Relaxed crystal structures

Tl2TeBr6 (P4/mnc), relaxed in PBE:
{"group": "P4/mnc", "cell": {"a": 7.588, "c": 11.314}, "sites": [["Tl", "4d", 0, 0.5, 0.25], ["Te", "2a", 0, 0, 0], ["Br", "4e", 0, 0, 0.2425], ["Br", "8h", 0.1913, 0.3059, 0]]}

Y2O2Te (I4/mmm), relaxed in PBE:
{"group": "I4/mmm", "cell": {"a": 3.937, "c": 12.519}, "sites": [["Y", "4e", 0, 0, 0.3367], ["O", "4d", 0, 0.5, 0.25], ["Te", "2a", 0, 0, 0]]}

YHTe (P-6m2), relaxed in PBE:
{"group": "P-6m2", "cell": {"a": 4.005, "c": 4.226}, "sites": [["Y", "1a", 0, 0, 0], ["Te", "1d", "1/3", "2/3", 0.5], ["H", "1e", "2/3", "1/3", 0]]}

LuHTe (P-6m2), relaxed in PBE:
{"group": "P-6m2", "cell": {"a": 3.923, "c": 4.155}, "sites": [["Lu", "1a", 0, 0, 0], ["Te", "1d", "1/3", "2/3", 0.5], ["H", "1e", "2/3", "1/3", 0]]}
